Relaxed structures from a DFT study of N on Si's site at the 90° Shockley partial in Si (Fd-3m)

They can include metastable forms and reference structures, such as a clean host or a free molecule. Learned potentials proposed many of the starting structures, and made any amorphous part.

The defect in the dipole's cell (NSi575, charge +1, net moment 0.5 μB), relaxed in r2SCAN:
576
Lattice="18.8602 -18.9094 0.0129 21.0645 18.9094 -0.0214 0 0 15.3992" pbc="T T T"
Si 19.636 -16.151 0.029
Si 21.827 -15.349 0.025
Si 15.061 -13.008 0.022
Si 21.735 -12.99 0.018
Si 17.283 -12.207 0.02
Si 23.922 -12.159 0.015
Si 10.553 -9.872 0.014
Si 17.256 -9.843 0.015
Si 23.899 -9.815 0.01
Si 19.482 -9.055 0.012
Si 19.517 -6.694 0.011
Si 26.132 -6.687 0
Si 8.262 -5.891 0.008
Si 15.067 -5.905 0.006
Si 21.746 -5.902 0.006
Si 28.345 -5.912 0.023
Si 28.392 -3.562 0.028
Si 34.803 -3.612 0
Si 15.168 -3.536 0.004
Si 21.857 -3.542 0.005
Si 3.684 -2.761 0.022
Si 17.44 -2.76 0.003
Si 17.739 -0.408 0.01
Si 1.084 0.394 0.041
Si 20.268 2.746 -0.003
Si 7.339 2.79 0.005
Si 13.744 2.895 0.016
Si 36.249 3.546 0.032
Si 15.954 3.607 0.003
Si 16.015 5.944 0.007
Si 22.627 5.897 -0.01
Si 31.624 6.639 0.006
Si 18.227 6.712 -0.003
Si 24.899 9.035 -0.009
Si 11.642 9.071 -0.009
Si 18.248 9.06 0.003
Si 13.847 9.84 0.024
Si 20.458 9.846 -0.007
Si 27.134 9.815 0.001
Si 20.424 12.204 -0.003
Si 27.107 12.194 -0.003
Si 16.018 12.958 -0.007
Si 22.635 12.99 -0.007
Si 22.539 15.351 -0.002
Si 18.112 16.128 0.004
Si 3.349 -0.401 0.087
Si 7.631 0.426 0.075
Si 34.058 2.692 0.085
Si 13.823 12.177 0.06
Si 30.602 -2.803 0.155
Si 13.349 0.612 0.263
Si 31.157 -0.558 0.688
Si 11.135 0.616 1.256
Si 33.355 -0.593 1.7
Si 11.72 -3.434 1.806
Si 23.327 0.389 1.849
Si 10.575 2.868 1.761
Si 26.027 3.464 1.818
Si 18.416 -12.99 1.945
Si 25.022 -12.957 1.926
Si 13.9 -12.263 1.95
Si 20.625 -12.199 1.941
Si 13.893 -9.87 1.934
Si 20.594 -9.841 1.935
Si 27.186 -9.814 1.908
Si 9.434 -9.057 1.937
Si 16.131 -9.067 1.943
Si 29.404 -9.086 1.926
Si 22.803 -9.041 1.935
Si 29.399 -6.765 1.934
Si 16.166 -6.69 1.942
Si 22.834 -6.689 1.932
Si 9.435 -6.649 1.927
Si 18.413 -5.909 1.937
Si 25.05 -5.906 1.925
Si 11.687 -5.835 1.868
Si 25.144 -3.553 1.926
Si 4.836 -3.54 1.95
Si 18.52 -3.544 1.938
Si 20.772 -2.751 1.926
Si 14.057 -2.707 1.908
Si 21.053 -0.398 1.905
Si 27.627 -0.426 1.881
Si 37.722 0.399 1.94
Si 23.688 2.732 1.868
Si 4.073 2.76 1.941
Si 16.969 2.756 1.932
Si 19.197 3.544 1.921
Si 6.227 3.608 1.909
Si 12.709 3.732 1.919
Si 26.021 5.838 1.88
Si 32.73 5.786 1.932
Si 19.3 5.901 1.921
Si 12.732 6.041 1.93
Si 28.3 6.532 1.874
Si 14.947 6.746 1.931
Si 21.527 6.692 1.913
Si 8.341 6.771 1.864
Si 28.291 8.965 1.891
Si 14.95 9.076 1.945
Si 21.559 9.054 1.919
Si 23.785 9.838 1.912
Si 17.151 9.854 1.926
Si 17.115 12.199 1.93
Si 23.759 12.205 1.919
Si 19.312 12.986 1.925
Si 25.983 13.001 1.92
Si 19.214 15.336 1.928
Si 21.402 16.14 1.923
Si 21.09 18.5 1.941
Si 16.334 -16.151 1.971
Si 18.531 -15.347 1.961
Si 31.588 -5.985 2.02
Si 33.748 -2.886 1.951
Si 27.361 -2.78 1.959
Si 7.06 -2.71 1.957
Si 14.529 -0.376 2.008
Si 4.48 0.412 2.006
Si 16.746 0.4 1.957
Si 30.442 2.612 2.013
Si 32.773 3.37 1.989
Si 31.566 -3.656 2.095
Si 6.793 -0.342 2.11
Si 29.824 0.328 2.368
Si 11.232 -0.345 3.462
Si 34.267 0.339 3.715
Si 9.466 3.684 3.698
Si 26.088 -9.067 3.841
Si 12.776 -9.037 3.849
Si 12.793 -6.638 3.826
Si 21.851 -3.547 3.849
Si 24.077 -2.757 3.845
Si 10.66 -2.655 3.753
Si 24.301 -0.402 3.813
Si 36.574 -0.419 3.809
Si 26.52 0.37 3.766
Si 20.297 2.748 3.831
Si 27.005 2.696 3.837
Si 13.682 2.783 3.825
Si 22.563 3.532 3.799
Si 15.898 3.557 3.849
Si 22.645 5.896 3.823
Si 9.447 6.01 3.767
Si 18.207 6.69 3.842
Si 24.896 6.665 3.805
Si 18.235 9.042 3.846
Si 24.92 9.043 3.823
Si 20.446 9.836 3.843
Si 27.166 9.822 3.814
Si 20.415 12.193 3.849
Si 27.155 12.226 3.827
Si 22.624 12.981 3.842
Si 22.522 15.339 3.846
Si 19.647 -16.147 3.887
Si 21.834 -15.344 3.881
Si 15.068 -13.012 3.872
Si 21.729 -12.992 3.868
Si 17.289 -12.215 3.871
Si 23.923 -12.194 3.861
Si 10.549 -9.879 3.861
Si 17.262 -9.849 3.864
Si 23.887 -9.849 3.858
Si 19.486 -9.061 3.861
Si 19.521 -6.7 3.858
Si 26.092 -6.739 3.852
Si 28.307 -6.035 3.857
Si 15.054 -5.874 3.865
Si 21.745 -5.904 3.855
Si 8.324 -5.813 3.859
Si 28.33 -3.729 3.868
Si 34.816 -3.608 3.897
Si 15.129 -3.496 3.869
Si 8.311 -3.396 3.854
Si 3.659 -2.768 3.865
Si 17.422 -2.744 3.864
Si 3.338 -0.407 3.878
Si 17.726 -0.393 3.917
Si 1.108 0.403 3.862
Si 13.429 0.424 3.9
Si 19.999 0.396 3.862
Si 34.012 2.703 3.884
Si 7.291 2.892 3.863
Si 29.337 3.417 3.933
Si 36.227 3.532 3.867
Si 29.365 5.808 3.881
Si 15.99 5.912 3.855
Si 31.614 6.627 3.855
Si 11.641 6.777 3.852
Si 11.636 9.099 3.86
Si 13.853 9.83 3.877
Si 13.835 12.156 3.911
Si 16.019 12.96 3.868
Si 18.111 16.144 3.851
Si 30.463 -2.866 4.044
Si 7.702 0.601 4.127
Si 29.903 -0.624 4.566
Si 9.907 0.605 5.126
Si 27.684 -0.613 5.527
Si 10.446 2.851 5.63
Si 11.711 -3.439 5.739
Si 33.413 -0.43 5.741
Si 37.701 0.393 5.728
Si 19.194 3.539 5.75
Si 25.878 3.527 5.736
Si 21.527 6.684 5.748
Si 8.354 6.75 5.718
Si 23.785 9.827 5.75
Si 16.301 -16.157 5.819
Si 18.508 -15.36 5.813
Si 18.408 -12.999 5.802
Si 25.018 -12.944 5.801
Si 13.939 -12.21 5.794
Si 20.618 -12.21 5.796
Si 20.584 -9.853 5.791
Si 13.913 -9.835 5.775
Si 27.192 -9.825 5.763
Si 9.43 -9.053 5.784
Si 16.148 -9.052 5.786
Si 22.792 -9.061 5.783
Si 29.399 -9.06 5.797
Si 9.435 -6.652 5.783
Si 16.18 -6.684 5.78
Si 22.815 -6.713 5.783
Si 29.396 -6.737 5.806
Si 18.424 -5.907 5.782
Si 25.025 -5.943 5.776
Si 11.681 -5.837 5.764
Si 4.821 -3.558 5.775
Si 25.087 -3.607 5.777
Si 18.533 -3.547 5.778
Si 27.295 -2.895 5.772
Si 20.783 -2.751 5.776
Si 33.705 -2.791 5.802
Si 7.031 -2.713 5.772
Si 14.018 -2.698 5.817
Si 21.066 -0.4 5.782
Si 4.319 0.405 5.832
Si 16.588 0.407 5.839
Si 23.305 0.403 5.759
Si 4.072 2.771 5.797
Si 16.957 2.751 5.771
Si 23.605 2.753 5.754
Si 32.861 3.508 5.819
Si 6.232 3.629 5.809
Si 12.659 3.586 5.754
Si 12.702 5.933 5.763
Si 19.298 5.9 5.763
Si 25.975 5.891 5.754
Si 32.783 5.879 5.783
Si 14.914 6.705 5.782
Si 28.229 6.661 5.77
Si 14.932 9.048 5.801
Si 21.558 9.046 5.76
Si 28.259 9.045 5.764
Si 17.145 9.818 5.775
Si 17.12 12.16 5.778
Si 23.754 12.194 5.76
Si 19.308 12.985 5.774
Si 25.977 12.984 5.751
Si 19.216 15.344 5.777
Si 21.407 16.143 5.773
Si 21.104 18.507 5.758
Si 31.601 -5.992 5.853
Si 31.577 -3.67 5.919
Si 6.528 -0.377 5.889
Si 14.266 -0.336 5.945
Si 30.638 2.678 5.858
Si 31.23 0.377 6.196
Si 9.816 -0.376 7.312
Si 26.771 0.336 7.535
Si 10.411 -2.685 7.598
Si 24.45 -0.409 7.632
Si 34.512 0.373 7.631
Si 27.015 2.697 7.629
Si 9.466 3.677 7.59
Si 9.441 6.001 7.644
Si 19.623 -16.153 7.745
Si 21.818 -15.352 7.736
Si 15.062 -13.002 7.728
Si 21.731 -12.992 7.723
Si 17.284 -12.208 7.727
Si 23.919 -12.162 7.718
Si 10.546 -9.869 7.714
Si 17.257 -9.841 7.719
Si 23.896 -9.818 7.712
Si 12.782 -9.059 7.701
Si 19.483 -9.056 7.716
Si 26.105 -9.034 7.688
Si 12.813 -6.673 7.677
Si 19.517 -6.693 7.714
Si 26.128 -6.693 7.702
Si 8.262 -5.889 7.708
Si 15.067 -5.901 7.707
Si 21.745 -5.902 7.709
Si 28.341 -5.923 7.726
Si 28.387 -3.577 7.734
Si 34.808 -3.631 7.7
Si 8.188 -3.515 7.7
Si 15.167 -3.534 7.704
Si 21.853 -3.541 7.707
Si 3.684 -2.765 7.72
Si 17.439 -2.759 7.702
Si 24.088 -2.751 7.699
Si 17.736 -0.407 7.708
Si 36.721 -0.411 7.683
Si 1.08 0.393 7.745
Si 19.974 0.397 7.684
Si 20.247 2.749 7.685
Si 7.34 2.79 7.707
Si 13.749 2.895 7.714
Si 29.32 3.438 7.702
Si 22.489 3.546 7.666
Si 36.21 3.543 7.733
Si 15.96 3.607 7.698
Si 29.355 5.833 7.686
Si 16.018 5.945 7.704
Si 22.611 5.905 7.682
Si 31.603 6.641 7.7
Si 11.646 6.746 7.684
Si 18.23 6.711 7.695
Si 24.852 6.683 7.674
Si 24.89 9.049 7.684
Si 11.642 9.07 7.694
Si 18.249 9.06 7.704
Si 13.847 9.84 7.731
Si 20.461 9.845 7.69
Si 27.12 9.842 7.681
Si 20.424 12.203 7.697
Si 27.101 12.212 7.686
Si 16.022 12.945 7.696
Si 22.635 12.989 7.691
Si 22.537 15.35 7.698
Si 18.106 16.134 7.701
Si 3.347 -0.403 7.789
Si 7.632 0.426 7.776
Si 33.998 2.703 7.758
Si 13.822 12.177 7.773
Si 30.598 -2.834 7.879
Si 13.351 0.612 7.962
Si 31.132 -0.587 8.392
Si 11.137 0.616 8.956
Si 33.335 -0.604 9.389
Si 11.721 -3.432 9.508
Si 23.307 0.389 9.549
Si 10.581 2.868 9.46
Si 25.855 3.504 9.541
Si 25.024 -12.956 9.627
Si 20.619 -12.204 9.645
Si 13.884 -9.874 9.635
Si 20.591 -9.845 9.639
Si 27.189 -9.812 9.61
Si 9.428 -9.051 9.641
Si 16.123 -9.072 9.644
Si 29.406 -9.083 9.63
Si 22.801 -9.042 9.638
Si 29.404 -6.76 9.639
Si 16.161 -6.694 9.644
Si 22.834 -6.69 9.634
Si 9.436 -6.646 9.631
Si 18.408 -5.913 9.638
Si 25.051 -5.904 9.627
Si 11.687 -5.832 9.572
Si 25.144 -3.551 9.627
Si 18.514 -3.547 9.639
Si 33.75 -2.89 9.643
Si 20.764 -2.754 9.627
Si 14.057 -2.706 9.609
Si 21.039 -0.401 9.605
Si 27.612 -0.419 9.581
Si 37.697 0.4 9.638
Si 23.582 2.742 9.579
Si 4.076 2.759 9.643
Si 16.969 2.756 9.632
Si 19.196 3.545 9.624
Si 6.228 3.608 9.61
Si 12.716 3.731 9.619
Si 32.703 5.792 9.628
Si 19.299 5.902 9.622
Si 25.969 5.878 9.587
Si 12.736 6.04 9.631
Si 14.952 6.743 9.632
Si 21.524 6.694 9.616
Si 28.216 6.672 9.589
Si 8.343 6.773 9.565
Si 14.954 9.073 9.647
Si 21.558 9.055 9.62
Si 28.252 9.057 9.602
Si 23.783 9.841 9.615
Si 17.154 9.855 9.63
Si 17.114 12.202 9.639
Si 23.758 12.207 9.62
Si 19.312 12.988 9.625
Si 25.982 13.002 9.621
Si 19.207 15.34 9.627
Si 21.397 16.141 9.624
Si 21.074 18.501 9.641
Si 16.271 -16.155 9.69
Si 18.489 -15.355 9.673
Si 18.407 -12.997 9.652
Si 13.881 -12.268 9.65
Si 31.588 -5.974 9.737
Si 4.836 -3.54 9.65
Si 27.361 -2.773 9.658
Si 7.06 -2.711 9.658
Si 14.53 -0.376 9.709
Si 4.481 0.41 9.707
Si 16.747 0.4 9.658
Si 30.347 2.669 9.706
Si 32.698 3.382 9.671
Si 31.565 -3.64 9.83
Si 6.793 -0.343 9.811
Si 29.794 0.375 10.046
Si 11.234 -0.344 11.163
Si 34.231 0.333 11.412
Si 9.471 3.685 11.396
Si 26.099 -9.048 11.54
Si 12.788 -6.648 11.528
Si 21.845 -3.551 11.549
Si 24.07 -2.758 11.543
Si 10.66 -2.652 11.454
Si 24.287 -0.403 11.511
Si 36.553 -0.416 11.511
Si 26.502 0.371 11.464
Si 20.277 2.747 11.548
Si 26.891 2.715 11.498
Si 13.686 2.783 11.527
Si 22.531 3.537 11.532
Si 29.112 3.561 11.462
Si 22.633 5.901 11.536
Si 29.303 5.892 11.541
Si 9.45 6.011 11.466
Si 18.209 6.689 11.547
Si 24.88 6.678 11.529
Si 18.238 9.042 11.55
Si 24.913 9.054 11.535
Si 20.448 9.835 11.546
Si 27.153 9.849 11.544
Si 20.415 12.193 11.549
Si 27.149 12.243 11.543
Si 22.624 12.981 11.545
Si 22.52 15.339 11.546
Si 19.642 -16.147 11.581
Si 21.832 -15.342 11.576
Si 15.035 -13.041 11.574
Si 21.733 -12.988 11.568
Si 17.264 -12.233 11.573
Si 23.928 -12.187 11.561
Si 10.54 -9.895 11.567
Si 17.247 -9.866 11.565
Si 23.897 -9.839 11.558
Si 12.765 -9.052 11.552
Si 19.474 -9.07 11.562
Si 19.514 -6.708 11.558
Si 26.113 -6.714 11.551
Si 28.332 -5.99 11.557
Si 15.048 -5.881 11.566
Si 21.739 -5.908 11.556
Si 8.324 -5.81 11.563
Si 28.372 -3.669 11.569
Si 34.803 -3.583 11.609
Si 15.125 -3.501 11.571
Si 8.312 -3.394 11.555
Si 3.658 -2.771 11.567
Si 17.418 -2.748 11.566
Si 3.336 -0.409 11.576
Si 17.722 -0.396 11.619
Si 1.104 0.403 11.557
Si 13.431 0.424 11.601
Si 19.994 0.394 11.566
Si 33.848 2.671 11.632
Si 7.296 2.892 11.56
Si 36.118 3.504 11.595
Si 15.903 3.555 11.553
Si 15.993 5.909 11.557
Si 31.582 6.602 11.561
Si 11.644 6.778 11.552
Si 11.639 9.099 11.56
Si 13.856 9.828 11.578
Si 13.839 12.153 11.615
Si 16.015 12.977 11.575
Si 18.105 16.148 11.553
Si 30.491 -2.735 11.776
Si 7.704 0.601 11.826
Si 29.933 -0.426 12.325
Si 9.908 0.605 12.825
Si 27.694 -0.588 13.225
Si 10.446 2.851 13.329
Si 11.71 -3.441 13.439
Si 37.699 0.392 13.423
Si 8.357 6.754 13.415
Si 16.289 -16.161 13.505
Si 18.5 -15.361 13.501
Si 18.406 -13.002 13.496
Si 25.022 -12.941 13.499
Si 13.867 -12.306 13.492
Si 20.617 -12.21 13.493
Si 13.874 -9.9 13.474
Si 20.585 -9.852 13.488
Si 27.196 -9.82 13.461
Si 9.43 -9.057 13.488
Si 16.117 -9.09 13.485
Si 22.794 -9.057 13.481
Si 29.4 -9.052 13.493
Si 9.434 -6.655 13.484
Si 16.163 -6.711 13.479
Si 22.82 -6.709 13.481
Si 29.4 -6.727 13.503
Si 31.601 -5.978 13.544
Si 18.41 -5.923 13.481
Si 25.031 -5.933 13.473
Si 11.68 -5.84 13.464
Si 4.821 -3.557 13.482
Si 18.526 -3.558 13.478
Si 25.096 -3.597 13.471
Si 27.304 -2.873 13.464
Si 20.777 -2.758 13.476
Si 7.03 -2.712 13.472
Si 14.017 -2.699 13.518
Si 33.687 -2.741 13.517
Si 21.064 -0.405 13.484
Si 33.383 -0.357 13.475
Si 4.32 0.406 13.528
Si 16.588 0.406 13.542
Si 23.304 0.399 13.464
Si 16.956 2.75 13.481
Si 23.616 2.748 13.469
Si 4.077 2.772 13.489
Si 19.193 3.537 13.469
Si 25.899 3.514 13.462
Si 6.236 3.631 13.503
Si 12.659 3.586 13.453
Si 32.68 5.734 13.499
Si 12.703 5.932 13.462
Si 19.298 5.898 13.47
Si 25.984 5.881 13.461
Si 28.242 6.643 13.493
Si 14.915 6.702 13.482
Si 21.527 6.684 13.463
Si 14.935 9.043 13.5
Si 21.558 9.046 13.467
Si 28.263 9.033 13.481
Si 17.144 9.822 13.475
Si 23.785 9.828 13.463
Si 17.118 12.167 13.478
Si 23.754 12.194 13.466
Si 19.308 12.986 13.473
Si 25.976 12.986 13.467
Si 19.216 15.344 13.475
Si 21.406 16.144 13.473
Si 21.104 18.508 13.453
Si 31.578 -3.65 13.611
Si 6.528 -0.377 13.587
Si 14.265 -0.337 13.646
Si 32.63 3.298 13.685
Si 31.237 0.658 14.02
N 31.061 2.471 14.142
Si 9.814 -0.377 15.011
Si 26.787 0.328 15.23
Si 27.218 2.656 15.245
Si 29.726 3.221 15.211
Si 10.409 -2.686 15.297
Si 24.461 -0.41 15.331
Si 9.464 3.678 15.288
Si 29.458 5.687 15.316
Si 9.44 6.002 15.342
Si 12.784 -9.067 15.398
Si 26.108 -9.029 15.385
Si 12.815 -6.679 15.373
Si 8.186 -3.516 15.399
Si 24.093 -2.751 15.395
Si 36.75 -0.421 15.387
Si 19.978 0.396 15.388
Si 34.553 0.367 15.351
Si 22.522 3.537 15.388
Si 11.645 6.747 15.381
Si 24.874 6.666 15.386
